Relaxed structures from a DFT study of these cases:
- the reaction OH* + BuNH2 → C4H10N* + H2O (BuNH2 = butylamine) on amorphous SiO2 with 4.1 OH per nm²
- the reaction BuNH2 → C4H10N* + H* (by N-H scission, opening one of the surface's Si-O bonds; BuNH2 = butylamine) on amorphous SiO2 with 4.1 OH per nm²
- butylamine adsorbed on amorphous SiO2 with 4.1 OH per nm²

They can include metastable forms and reference structures, such as a clean host or a free molecule. Learned potentials proposed many of the starting structures, and made any amorphous part.

A slab (C4H23NO60Si29), relaxed in r2SCAN+rVV10 with the first 34 atoms held:
117
Lattice="12.0481 0 0 -0.1842 12.0409 0 0 0 32.5" pbc="T T F"
H 6.495 8.504 6
H 1.397 2.37 6.221
H 5.891 4.253 6.189
H 11.44 11.547 6.236
O 0.269 11.59 6.618
O 0.771 2.226 6.933
O 8.161 3.645 7.092
H 10.634 4.226 7.212
Si 6.606 3.958 7.436
Si 6.571 8.685 7.449
Si 0.771 0.764 7.654
O 7.192 10.182 7.744
H 2.94 4.14 7.884
Si 9.444 3.98 8.027
O 5.941 2.668 8.148
O 7.549 7.546 8.092
O 5.076 8.57 8.086
O 2.237 0.405 8.21
O 6.488 5.182 8.481
O 9.145 0.083 8.704
O 11.695 0.874 8.784
O 9.067 5.368 8.81
O 3.884 10.753 8.875
O 9.703 2.679 8.951
Si 7.654 6.183 8.968
Si 7.948 10.878 9
Si 3.326 0.06 9.346
Si 10.2 1.178 9.301
Si 4.285 9.267 9.312
O 8.806 9.659 9.647
O 2.968 8.441 9.835
O 6.863 11.426 10.101
O 5.329 9.28 10.562
O 2.308 11.819 10.685
Si 3.02 4.293 9.329
O 3.014 5.889 9.46
O 4.471 1.164 9.661
Si 5.368 2.514 9.67
O 4.389 3.747 9.99
O 1.812 3.581 10.148
O 7.315 6.418 10.533
Si 2.852 7.019 10.571
O 6.532 2.617 10.809
O 10.354 1.097 10.902
Si 9.192 9.465 11.214
O 1.406 6.789 11.271
O 11.731 3.28 11.542
O 10.679 9.989 11.496
O 4.135 7.028 11.577
Si 1.298 3.309 11.661
O 8.996 7.953 11.71
Si 7.107 11.491 11.705
O 9.044 3.18 11.781
Si 10.455 2.367 11.912
Si 4.963 8.399 11.911
O 7.976 0.858 12.033
Si 7.612 2.43 12.01
Si 7.654 7.073 11.966
Si 2.005 0.278 12.14
O 8.174 10.355 12.105
O 1.942 1.914 12.226
O 0.327 11.782 12.366
O 6.407 7.993 12.493
O 1.694 4.574 12.632
Si 1.17 6.124 12.737
O 5.864 11.334 12.729
Si 11.429 10.563 12.803
O 3.973 9.258 12.851
O 7.937 6.032 13.159
O 11.713 6.152 13.333
O 2.753 11.618 13.272
O 10.741 1.83 13.403
O 0.242 9.314 13.353
O 7.127 2.748 13.519
O 1.971 7.165 13.712
O 10.365 11.211 13.874
Si 3.365 10.271 13.958
Si 1.168 8.44 14.365
H 7.987 10.353 14.428
Si 5.951 11.278 14.381
Si 10.306 0.69 14.453
Si 8.268 6.434 14.717
O 9.709 7.2 14.714
O 8.761 0.948 14.814
Si 11.192 6.571 14.85
O 7.125 10.251 14.85
Si 7.39 1.856 14.879
O 2.279 9.489 14.884
O 4.565 10.686 14.939
O 6.24 0.724 14.968
H 2.312 4.127 14.97
H 7.024 8.282 15.125
H 4.008 5.981 15.379
O 7.122 7.35 15.37
O 0.144 7.753 15.417
O 8.429 5.084 15.608
O 11.283 0.916 15.737
O 11.11 5.297 15.813
H 0.609 2.676 15.867
H 9.369 4.944 15.862
C 2.235 3.97 16.048
H 11.886 4.576 16.003
H 7.617 3.702 16.059
O 7.313 2.776 16.177
H 2.954 3.185 16.31
N 0.847 3.546 16.337
H 11.265 0.257 16.433
C 3.937 5.812 16.459
H 1.796 6.004 16.562
H 4.706 5.072 16.707
C 2.559 5.252 16.792
H 3.481 7.881 16.928
H 5.205 7.494 16.968
C 4.212 7.114 17.2
H 0.748 3.361 17.331
H 2.492 5.07 17.872
H 4.149 6.967 18.282

A slab (C4H23NO60Si29), relaxed in r2SCAN+rVV10 with the first 34 atoms held:
117
Lattice="12.0481 0 0 -0.1842 12.0409 0 0 0 32.5" pbc="T T F"
H 6.495 8.504 6
H 1.397 2.37 6.221
H 5.891 4.253 6.189
H 11.44 11.547 6.236
O 0.269 11.59 6.618
O 0.771 2.226 6.933
O 8.161 3.645 7.092
H 10.634 4.226 7.212
Si 6.606 3.958 7.436
Si 6.571 8.685 7.449
Si 0.771 0.764 7.654
O 7.192 10.182 7.744
H 2.94 4.14 7.884
Si 9.444 3.98 8.027
O 5.941 2.668 8.148
O 7.549 7.546 8.092
O 5.076 8.57 8.086
O 2.237 0.405 8.21
O 6.488 5.182 8.481
O 9.145 0.083 8.704
O 11.695 0.874 8.784
O 9.067 5.368 8.81
O 3.884 10.753 8.875
O 9.703 2.679 8.951
Si 7.654 6.183 8.968
Si 7.948 10.878 9
Si 3.326 0.06 9.346
Si 10.2 1.178 9.301
Si 4.285 9.267 9.312
O 8.806 9.659 9.647
O 2.968 8.441 9.835
O 6.863 11.426 10.101
O 5.329 9.28 10.562
O 2.308 11.819 10.685
Si 3.025 4.297 9.328
O 3.035 5.892 9.45
O 4.472 1.163 9.661
Si 5.37 2.511 9.669
O 4.389 3.743 9.993
O 1.813 3.596 10.151
O 7.319 6.415 10.536
Si 2.86 7.016 10.566
O 6.539 2.617 10.801
O 10.359 1.096 10.903
Si 9.194 9.464 11.213
O 1.415 6.766 11.258
O 10.683 9.988 11.486
O 11.733 3.276 11.55
O 4.139 7.028 11.576
Si 1.3 3.312 11.66
O 8.999 7.953 11.708
Si 7.109 11.491 11.704
O 9.05 3.177 11.788
Si 10.459 2.361 11.919
Si 4.966 8.4 11.912
O 7.983 0.858 12.024
Si 7.615 2.428 12.003
Si 7.657 7.073 11.97
Si 2.006 0.277 12.141
O 8.175 10.354 12.104
O 1.944 1.916 12.227
O 0.326 11.785 12.368
O 6.411 7.996 12.492
O 1.691 4.566 12.649
Si 1.172 6.125 12.733
O 5.867 11.345 12.729
O 3.976 9.261 12.85
Si 11.429 10.56 12.797
O 7.941 6.043 13.172
O 11.714 6.164 13.317
O 2.755 11.619 13.271
O 10.746 1.82 13.412
O 0.244 9.317 13.35
O 7.116 2.746 13.506
O 1.975 7.175 13.694
O 10.352 11.201 13.858
Si 3.368 10.272 13.958
H 5.541 4.694 14.155
Si 10.284 0.672 14.445
H 4.296 5.928 14.38
Si 1.17 8.441 14.364
H 7.981 10.356 14.4
Si 5.948 11.289 14.382
H 3.317 3.619 14.475
Si 8.278 6.455 14.729
O 9.722 7.216 14.714
O 8.74 0.944 14.791
H 1.27 3.336 14.798
Si 11.198 6.569 14.844
O 7.132 10.271 14.85
Si 7.378 1.863 14.871
C 4.821 5.101 14.867
O 2.283 9.489 14.881
O 4.566 10.69 14.939
O 6.223 0.738 14.97
H 7.055 8.318 15.156
C 3.843 4.037 15.341
O 7.148 7.383 15.39
O 0.155 7.747 15.413
O 8.443 5.102 15.617
N 0.788 3.415 15.689
H 11.899 4.467 15.7
H 5.376 5.52 15.708
O 11.233 0.871 15.755
H 0.267 2.55 15.815
H 4.39 3.206 15.8
O 11.137 5.275 15.777
H 9.389 4.957 15.855
H 7.629 3.718 16.044
H 2.366 5.495 15.957
O 7.317 2.793 16.162
C 2.849 4.595 16.358
H 11.179 0.219 16.457
C 1.777 3.603 16.775
H 2.24 2.648 17.045
H 3.397 4.917 17.248
H 1.23 3.969 17.647

A slab (C4H23NO60Si29), relaxed in r2SCAN+rVV10 with the first 34 atoms held:
117
Lattice="12.0481 0 0 -0.1842 12.0409 0 0 0 32.5" pbc="T T F"
H 6.495 8.504 6
H 1.397 2.37 6.221
H 5.891 4.253 6.189
H 11.44 11.547 6.236
O 0.269 11.59 6.618
O 0.771 2.226 6.933
O 8.161 3.645 7.092
H 10.634 4.226 7.212
Si 6.606 3.958 7.436
Si 6.571 8.685 7.449
Si 0.771 0.764 7.654
O 7.192 10.182 7.744
H 2.94 4.14 7.884
Si 9.444 3.98 8.027
O 5.941 2.668 8.148
O 7.549 7.546 8.092
O 5.076 8.57 8.086
O 2.237 0.405 8.21
O 6.488 5.182 8.481
O 9.145 0.083 8.704
O 11.695 0.874 8.784
O 9.067 5.368 8.81
O 3.884 10.753 8.875
O 9.703 2.679 8.951
Si 7.654 6.183 8.968
Si 7.948 10.878 9
Si 3.326 0.06 9.346
Si 10.2 1.178 9.301
Si 4.285 9.267 9.312
O 8.806 9.659 9.647
O 2.968 8.441 9.835
O 6.863 11.426 10.101
O 5.329 9.28 10.562
O 2.308 11.819 10.685
Si 3.025 4.296 9.326
O 3.028 5.891 9.454
O 4.471 1.164 9.662
Si 5.37 2.512 9.671
O 4.388 3.744 9.992
O 1.812 3.59 10.142
O 7.315 6.416 10.534
Si 2.855 7.018 10.567
O 6.532 2.618 10.813
O 10.353 1.094 10.903
Si 9.191 9.464 11.215
O 1.406 6.774 11.255
O 11.726 3.277 11.536
O 10.679 9.986 11.491
Si 1.293 3.311 11.649
O 4.133 7.029 11.579
O 8.995 7.951 11.71
Si 7.107 11.489 11.706
O 9.045 3.176 11.789
Si 10.455 2.361 11.915
Si 4.961 8.401 11.912
O 7.975 0.857 12.031
Si 7.611 2.428 12.015
Si 7.652 7.072 11.967
Si 2.003 0.277 12.139
O 8.174 10.354 12.105
O 1.936 1.917 12.222
O 0.325 11.781 12.358
O 6.406 7.993 12.492
O 1.68 4.568 12.635
Si 1.162 6.125 12.727
O 5.865 11.337 12.731
O 3.971 9.262 12.849
Si 11.429 10.56 12.799
O 7.932 6.033 13.163
O 11.705 6.155 13.318
O 0.241 9.312 13.349
O 2.749 11.62 13.273
O 10.755 1.827 13.406
O 7.13 2.742 13.527
O 1.967 7.17 13.692
O 10.37 11.206 13.87
Si 3.362 10.272 13.959
H 3.316 3.45 14.385
Si 1.164 8.437 14.363
H 7.987 10.357 14.444
Si 5.949 11.278 14.384
Si 10.318 0.683 14.457
H 0.981 3.197 14.686
Si 8.258 6.438 14.723
O 9.701 7.204 14.718
O 8.767 0.93 14.799
Si 11.181 6.566 14.839
Si 7.405 1.844 14.883
O 2.278 9.484 14.881
O 7.12 10.247 14.852
O 4.56 10.691 14.939
O 6.245 0.723 14.974
H 5.478 4.319 15.017
H 4.339 5.647 14.999
H 7.016 8.289 15.143
C 3.456 3.734 15.434
O 7.11 7.353 15.373
O 0.144 7.738 15.408
C 4.61 4.731 15.539
H 2.023 5.323 15.52
N 0.935 3.548 15.638
O 8.418 5.088 15.614
O 11.285 0.902 15.745
H 11.85 4.5 15.738
O 11.104 5.272 15.778
H 9.361 4.94 15.854
H 3.702 2.816 15.982
C 2.151 4.323 15.951
H 7.636 3.687 16.077
H 0.836 2.73 16.228
O 7.356 2.753 16.189
H 11.236 0.256 16.453
H 2.176 4.461 17.033
C 4.992 5.07 16.975
H 5.849 5.743 17.001
H 5.255 4.163 17.525
H 4.176 5.565 17.505

A slab (C4H23NO60Si29), relaxed in r2SCAN+rVV10 with the first 34 atoms held:
117
Lattice="12.0481 0 0 -0.1842 12.0409 0 0 0 32.5" pbc="T T F"
H 6.495 8.504 6
H 1.397 2.37 6.221
H 5.891 4.253 6.189
H 11.44 11.547 6.236
O 0.269 11.59 6.618
O 0.771 2.226 6.933
O 8.161 3.645 7.092
H 10.634 4.226 7.212
Si 6.606 3.958 7.436
Si 6.571 8.685 7.449
Si 0.771 0.764 7.654
O 7.192 10.182 7.744
H 2.94 4.14 7.884
Si 9.444 3.98 8.027
O 5.941 2.668 8.148
O 7.549 7.546 8.092
O 5.076 8.57 8.086
O 2.237 0.405 8.21
O 6.488 5.182 8.481
O 9.145 0.083 8.704
O 11.695 0.874 8.784
O 9.067 5.368 8.81
O 3.884 10.753 8.875
O 9.703 2.679 8.951
Si 7.654 6.183 8.968
Si 7.948 10.878 9
Si 3.326 0.06 9.346
Si 10.2 1.178 9.301
Si 4.285 9.267 9.312
O 8.806 9.659 9.647
O 2.968 8.441 9.835
O 6.863 11.426 10.101
O 5.329 9.28 10.562
O 2.308 11.819 10.685
Si 3.019 4.293 9.327
O 3.027 5.89 9.453
O 4.47 1.163 9.66
Si 5.368 2.511 9.667
O 4.382 3.741 9.994
O 1.801 3.6 10.145
O 7.321 6.412 10.537
Si 2.851 7.018 10.561
O 6.539 2.624 10.791
O 10.349 1.098 10.904
O 1.396 6.781 11.247
Si 9.199 9.469 11.213
O 11.724 3.285 11.545
O 10.686 9.992 11.5
O 4.122 7.027 11.585
Si 1.291 3.311 11.656
O 9.009 7.95 11.703
Si 7.105 11.472 11.719
O 9.039 3.171 11.794
Si 10.453 2.361 11.923
Si 4.962 8.401 11.906
O 7.943 0.856 12.05
Si 7.599 2.429 12.007
Si 7.664 7.079 11.964
Si 2.002 0.283 12.136
O 8.18 10.347 12.09
O 1.946 1.919 12.206
O 0.331 11.784 12.363
O 6.399 7.976 12.484
O 1.697 4.578 12.63
Si 1.171 6.125 12.714
Si 11.401 10.596 12.816
O 5.877 11.273 12.756
O 3.965 9.244 12.855
O 7.957 6.049 13.172
O 11.718 6.136 13.337
O 2.757 11.625 13.265
O 10.756 1.84 13.413
O 0.199 9.335 13.393
O 7.074 2.785 13.495
O 1.96 7.194 13.674
Si 3.376 10.287 13.95
O 10.352 11.26 13.867
H 4.713 5.282 13.961
H 3.598 3.062 14.137
Si 1.16 8.465 14.356
Si 5.981 11.258 14.42
Si 10.273 0.72 14.477
Si 8.257 6.497 14.722
O 8.74 1.063 14.814
Si 11.216 6.583 14.837
O 9.735 7.183 14.78
H 3.98 7.295 14.842
O 6.211 0.737 14.935
Si 7.335 1.888 14.856
O 2.294 9.482 14.875
O 4.563 10.678 14.944
H 1.271 2.923 15.004
C 4.659 5.375 15.049
H 7.217 9.434 15.004
O 7.216 10.409 14.978
C 3.419 3.168 15.212
H 2.533 5.135 15.19
H 6.179 7.321 15.244
O 7.193 7.567 15.255
H 2.116 1.428 15.358
N 4.701 6.815 15.372
O 0.185 7.723 15.425
H 5.561 4.906 15.453
C 2.103 2.497 15.576
C 3.434 4.646 15.58
H 4.249 2.662 15.713
O 8.34 5.151 15.651
O 11.212 0.937 15.783
H 11.825 4.605 15.799
O 11.14 5.279 15.817
H 9.248 4.941 15.927
H 7.514 3.733 16.047
O 7.18 2.82 16.149
H 4.473 6.956 16.352
H 11.029 0.408 16.56
H 1.877 2.61 16.639
H 3.395 4.754 16.672

A slab (C4H23NO60Si29), relaxed in r2SCAN+rVV10 with the first 34 atoms held:
117
Lattice="12.0481 0 0 -0.1842 12.0409 0 0 0 32.5" pbc="T T F"
H 6.495 8.504 6
H 1.397 2.37 6.221
H 5.891 4.253 6.189
H 11.44 11.547 6.236
O 0.269 11.59 6.618
O 0.771 2.226 6.933
O 8.161 3.645 7.092
H 10.634 4.226 7.212
Si 6.606 3.958 7.436
Si 6.571 8.685 7.449
Si 0.771 0.764 7.654
O 7.192 10.182 7.744
H 2.94 4.14 7.884
Si 9.444 3.98 8.027
O 5.941 2.668 8.148
O 7.549 7.546 8.092
O 5.076 8.57 8.086
O 2.237 0.405 8.21
O 6.488 5.182 8.481
O 9.145 0.083 8.704
O 11.695 0.874 8.784
O 9.067 5.368 8.81
O 3.884 10.753 8.875
O 9.703 2.679 8.951
Si 7.654 6.183 8.968
Si 7.948 10.878 9
Si 3.326 0.06 9.346
Si 10.2 1.178 9.301
Si 4.285 9.267 9.312
O 8.806 9.659 9.647
O 2.968 8.441 9.835
O 6.863 11.426 10.101
O 5.329 9.28 10.562
O 2.308 11.819 10.685
Si 3.019 4.293 9.329
O 3.011 5.888 9.459
O 4.47 1.165 9.661
Si 5.367 2.514 9.669
O 4.389 3.748 9.989
O 1.814 3.579 10.15
O 7.315 6.419 10.533
Si 2.852 7.019 10.571
O 6.535 2.617 10.804
O 10.354 1.097 10.903
Si 9.194 9.465 11.214
O 1.409 6.786 11.273
O 11.733 3.277 11.545
O 10.682 9.987 11.496
O 4.138 7.026 11.572
Si 1.3 3.309 11.664
O 8.997 7.953 11.709
Si 7.109 11.49 11.704
O 9.045 3.178 11.783
Si 10.457 2.366 11.914
Si 4.964 8.397 11.91
O 7.972 0.859 12.036
Si 7.611 2.432 12.007
Si 7.654 7.073 11.966
Si 2.005 0.276 12.141
O 8.178 10.357 12.105
O 1.944 1.912 12.228
O 0.328 11.78 12.37
O 6.409 7.994 12.493
O 1.697 4.572 12.634
Si 1.173 6.123 12.741
O 5.865 11.328 12.725
O 3.971 9.254 12.849
Si 11.428 10.562 12.806
O 7.937 6.031 13.158
O 11.715 6.152 13.333
O 2.756 11.614 13.269
O 10.743 1.829 13.407
O 0.237 9.315 13.365
O 7.118 2.755 13.512
O 1.972 7.166 13.713
O 10.357 11.211 13.87
Si 3.365 10.266 13.957
Si 1.167 8.437 14.372
H 7.983 10.339 14.399
Si 5.953 11.276 14.376
Si 10.296 0.689 14.451
Si 8.271 6.423 14.719
O 9.709 7.196 14.714
O 8.753 0.963 14.81
Si 7.379 1.862 14.871
H 2.162 3.4 14.915
Si 11.193 6.565 14.852
O 2.281 9.488 14.886
O 7.135 10.263 14.853
O 4.568 10.682 14.935
O 6.23 0.728 14.955
H 7.013 8.255 15.153
O 7.118 7.322 15.386
O 0.148 7.744 15.422
H 3.197 1.089 15.602
O 8.444 5.061 15.591
O 11.259 0.893 15.753
H 9.388 4.933 15.844
O 11.106 5.29 15.809
C 2.136 3.686 15.969
H 11.863 4.54 16.022
H 2.37 4.754 16.016
H 7.608 3.699 16.062
H 0.38 2.597 16.18
O 7.279 2.779 16.171
H 11.251 0.197 16.413
H 4.163 3.178 16.441
N 0.744 3.512 16.44
C 3.009 1.378 16.642
C 3.158 2.89 16.766
H 1.976 1.082 16.862
H 4.993 0.912 17.365
H 3.69 11.592 17.439
H 0.726 3.549 17.455
C 3.958 0.63 17.568
H 3.087 3.183 17.823
H 3.745 0.866 18.614

A slab (C4H23NO60Si29), relaxed in r2SCAN+rVV10 with the first 34 atoms held:
117
Lattice="12.0481 0 0 -0.1842 12.0409 0 0 0 32.5" pbc="T T F"
H 6.495 8.504 6
H 1.397 2.37 6.221
H 5.891 4.253 6.189
H 11.44 11.547 6.236
O 0.269 11.59 6.618
O 0.771 2.226 6.933
O 8.161 3.645 7.092
H 10.634 4.226 7.212
Si 6.606 3.958 7.436
Si 6.571 8.685 7.449
Si 0.771 0.764 7.654
O 7.192 10.182 7.744
H 2.94 4.14 7.884
Si 9.444 3.98 8.027
O 5.941 2.668 8.148
O 7.549 7.546 8.092
O 5.076 8.57 8.086
O 2.237 0.405 8.21
O 6.488 5.182 8.481
O 9.145 0.083 8.704
O 11.695 0.874 8.784
O 9.067 5.368 8.81
O 3.884 10.753 8.875
O 9.703 2.679 8.951
Si 7.654 6.183 8.968
Si 7.948 10.878 9
Si 3.326 0.06 9.346
Si 10.2 1.178 9.301
Si 4.285 9.267 9.312
O 8.806 9.659 9.647
O 2.968 8.441 9.835
O 6.863 11.426 10.101
O 5.329 9.28 10.562
O 2.308 11.819 10.685
Si 3.039 4.328 9.306
O 3.167 5.927 9.403
Si 5.344 2.511 9.649
O 4.471 1.155 9.651
O 1.793 3.625 10.049
O 4.375 3.737 10.002
O 7.344 6.426 10.546
Si 2.915 6.995 10.565
O 6.525 2.602 10.752
O 10.314 1.119 10.914
Si 9.19 9.512 11.229
O 1.594 6.532 11.332
O 11.695 3.316 11.357
Si 1.262 3.327 11.554
O 4.194 7.062 11.605
O 10.643 10.072 11.619
O 8.991 3.245 11.683
O 9.03 7.991 11.709
Si 7.093 11.537 11.703
Si 10.422 2.47 11.831
Si 5.007 8.447 11.933
Si 7.58 2.486 11.961
Si 7.701 7.098 11.968
Si 1.974 0.301 12.117
O 7.937 0.91 12.092
O 1.899 1.919 12.106
O 8.131 10.375 12.097
O 0.299 11.836 12.435
O 6.447 8.002 12.51
O 1.702 4.453 12.587
O 5.83 11.382 12.703
Si 1.468 6.093 12.947
O 4.041 9.266 12.933
Si 11.225 10.812 12.94
O 8.048 6.09 13.18
O 2.78 11.67 13.222
O 1.546 7.772 13.312
O 10.693 2.115 13.379
O 7.02 2.928 13.412
H 3.74 6.471 13.51
H 3.841 4.081 13.59
O 0.084 5.822 13.823
O 10.072 11.599 13.794
O 11.837 9.713 13.934
Si 3.374 10.345 13.958
N 3.05 5.959 14.066
Si 0.975 8.745 14.43
Si 5.934 11.41 14.354
Si 10.184 1.048 14.466
C 3.655 4.66 14.493
H 8.038 10.651 14.459
Si 8.461 6.489 14.713
O 9.969 7.098 14.737
Si 7.216 2.115 14.825
O 6.173 0.886 14.866
O 8.685 1.413 14.917
H 3.515 1.979 14.866
H 2.889 6.542 14.886
O 2.233 9.666 14.889
O 7.174 10.479 14.857
O 4.573 10.788 14.941
H 1.778 3.749 14.974
H 4.617 4.877 14.967
Si 11.441 6.539 15.094
H 7.279 8.415 15.087
C 2.757 3.896 15.444
O 7.397 7.499 15.373
O 8.483 5.128 15.615
O 0.334 7.785 15.591
O 11.205 1.173 15.72
C 3.369 2.543 15.793
H 7.369 3.918 16.048
O 6.884 3.068 16.067
H 9.328 5.002 16.078
H 4.364 2.694 16.219
H 1.518 1.55 16.322
H 11.842 4.715 16.344
O 11.216 5.442 16.29
H 2.609 4.483 16.362
H 11.069 0.609 16.483
C 2.507 1.734 16.749
H 2.967 0.768 16.966
H 2.374 2.259 17.699

A slab (H12O60Si29), relaxed in r2SCAN+rVV10 with the first 34 atoms held:
101
Lattice="12.0481 0 0 -0.1842 12.0409 0 0 0 32.5" pbc="T T F"
H 6.495 8.504 6
H 1.397 2.37 6.221
H 5.891 4.253 6.189
H 11.44 11.547 6.236
O 0.269 11.59 6.618
O 0.771 2.226 6.933
O 8.161 3.645 7.092
H 10.634 4.226 7.212
Si 6.606 3.958 7.436
Si 6.571 8.685 7.449
Si 0.771 0.764 7.654
O 7.192 10.182 7.744
H 2.94 4.14 7.884
Si 9.444 3.98 8.027
O 5.941 2.668 8.148
O 7.549 7.546 8.092
O 5.076 8.57 8.086
O 2.237 0.405 8.21
O 6.488 5.182 8.481
O 9.145 0.083 8.704
O 11.695 0.874 8.784
O 9.067 5.368 8.81
O 3.884 10.753 8.875
O 9.703 2.679 8.951
Si 7.654 6.183 8.968
Si 7.948 10.878 9
Si 3.326 0.06 9.346
Si 10.2 1.178 9.301
Si 4.285 9.267 9.312
O 8.806 9.659 9.647
O 2.968 8.441 9.835
O 6.863 11.426 10.101
O 5.329 9.28 10.562
O 2.308 11.819 10.685
Si 3.018 4.296 9.329
O 3.018 5.893 9.452
O 4.471 1.165 9.66
Si 5.367 2.514 9.67
O 4.386 3.747 9.988
O 1.81 3.599 10.158
O 7.322 6.419 10.536
Si 2.855 7.018 10.568
O 6.53 2.623 10.81
O 10.351 1.094 10.902
Si 9.197 9.473 11.215
O 1.41 6.778 11.271
O 11.731 3.275 11.547
O 10.683 9.995 11.502
O 4.136 7.026 11.574
Si 1.298 3.309 11.67
O 9.001 7.96 11.715
Si 7.106 11.491 11.705
O 9.044 3.18 11.776
Si 10.453 2.363 11.913
Si 4.961 8.4 11.91
O 7.964 0.861 12.037
Si 7.61 2.435 12.011
Si 7.656 7.083 11.966
Si 2.011 0.28 12.142
O 8.179 10.362 12.103
O 1.948 1.913 12.217
O 0.335 11.78 12.374
O 6.407 7.998 12.489
O 1.687 4.568 12.651
Si 1.179 6.119 12.739
O 5.862 11.32 12.723
O 3.964 9.253 12.847
Si 11.426 10.573 12.814
O 7.941 6.051 13.17
O 11.714 6.139 13.343
O 2.765 11.619 13.268
O 10.729 1.83 13.404
O 0.224 9.312 13.368
O 7.133 2.76 13.522
O 1.963 7.171 13.709
O 10.366 11.223 13.882
Si 3.371 10.273 13.956
Si 1.173 8.45 14.367
Si 5.952 11.276 14.376
Si 10.303 0.701 14.472
H 8.011 10.403 14.467
Si 8.235 6.46 14.731
O 8.746 0.936 14.81
Si 11.196 6.6 14.833
O 9.704 7.18 14.759
O 6.225 0.728 14.945
Si 7.383 1.851 14.875
O 2.282 9.495 14.882
O 7.138 10.264 14.853
O 4.575 10.671 14.937
H 7.027 8.341 15.133
O 7.111 7.404 15.367
O 0.154 7.747 15.422
O 8.34 5.109 15.631
O 11.258 0.953 15.754
O 11.11 5.31 15.829
H 11.842 4.696 15.91
H 9.245 4.923 15.93
H 7.531 3.696 16.073
O 7.31 2.751 16.187
H 11.106 0.451 16.556

A slab (C4H23NO60Si29), relaxed in r2SCAN+rVV10 with the first 34 atoms held:
117
Lattice="12.0481 0 0 -0.1842 12.0409 0 0 0 32.5" pbc="T T F"
H 6.495 8.504 6
H 1.397 2.37 6.221
H 5.891 4.253 6.189
H 11.44 11.547 6.236
O 0.269 11.59 6.618
O 0.771 2.226 6.933
O 8.161 3.645 7.092
H 10.634 4.226 7.212
Si 6.606 3.958 7.436
Si 6.571 8.685 7.449
Si 0.771 0.764 7.654
O 7.192 10.182 7.744
H 2.94 4.14 7.884
Si 9.444 3.98 8.027
O 5.941 2.668 8.148
O 7.549 7.546 8.092
O 5.076 8.57 8.086
O 2.237 0.405 8.21
O 6.488 5.182 8.481
O 9.145 0.083 8.704
O 11.695 0.874 8.784
O 9.067 5.368 8.81
O 3.884 10.753 8.875
O 9.703 2.679 8.951
Si 7.654 6.183 8.968
Si 7.948 10.878 9
Si 3.326 0.06 9.346
Si 10.2 1.178 9.301
Si 4.285 9.267 9.312
O 8.806 9.659 9.647
O 2.968 8.441 9.835
O 6.863 11.426 10.101
O 5.329 9.28 10.562
O 2.308 11.819 10.685
Si 2.955 4.251 9.308
O 4.453 1.174 9.648
Si 5.321 2.534 9.642
O 2.804 5.829 9.574
O 1.767 3.33 9.911
O 4.345 3.771 9.975
O 7.328 6.419 10.536
Si 2.954 7.019 10.621
O 6.495 2.638 10.74
O 10.303 1.14 10.919
Si 9.154 9.512 11.256
Si 1.261 3.165 11.441
O 11.699 3.311 11.354
O 4.332 7.001 11.473
O 8.959 3.268 11.646
O 1.717 6.867 11.663
O 9.021 7.973 11.689
Si 7.061 11.554 11.703
Si 10.388 2.5 11.831
O 10.573 10.053 11.788
Si 5.042 8.406 11.922
Si 7.545 2.517 11.95
Si 7.7 7.075 11.958
Si 1.929 0.224 12.12
O 7.893 0.938 12.087
O 1.877 1.844 12.133
O 8.064 10.363 12.091
H 1.195 8.241 12.192
O 1.886 4.366 12.303
O 0.218 11.868 12.423
O 6.478 8.004 12.522
O 0.951 9.036 12.704
O 5.784 11.411 12.684
Si 1.574 5.802 12.934
O 4.02 9.178 12.908
Si 11.096 10.952 13.033
O 8.031 6.032 13.139
O 2.736 11.596 13.207
O 10.636 2.243 13.4
O 6.965 2.988 13.38
O 0.022 5.953 13.384
H 4.583 5.343 13.719
O 9.862 11.797 13.683
H 3.475 3.21 13.828
Si 3.381 10.286 13.926
N 2.63 6.021 14.222
Si 0.806 9.14 14.305
Si 5.91 11.459 14.337
O 11.665 10.236 14.394
Si 10.087 1.176 14.487
C 3.843 5.234 14.52
H 8.043 10.781 14.502
O 9.974 7.075 14.581
Si 8.488 6.414 14.662
O 6.126 0.944 14.831
Si 7.125 2.215 14.819
C 3.597 3.746 14.772
Si 11.483 6.563 14.768
H 2.51 6.808 14.837
O 7.167 10.566 14.849
O 2.244 9.62 14.876
O 4.568 10.772 14.899
O 8.631 1.627 14.975
O 0.389 7.823 15.142
H 7.272 8.298 15.078
H 2.332 1.31 15.235
H 4.506 3.36 15.237
H 1.479 3.647 15.155
H 4.285 5.676 15.415
O 7.445 7.4 15.387
O 8.584 5.046 15.542
C 2.417 3.426 15.683
H 11.663 0.372 15.847
O 11.065 1.119 15.77
H 9.45 4.892 15.947
O 6.713 3.165 16.042
O 11.431 5.453 15.958
C 2.411 1.963 16.109
H 7.266 3.963 16.101
H 0.152 4.89 16.095
H 3.339 1.705 16.623
H 2.453 4.073 16.57
H 1.576 1.744 16.776
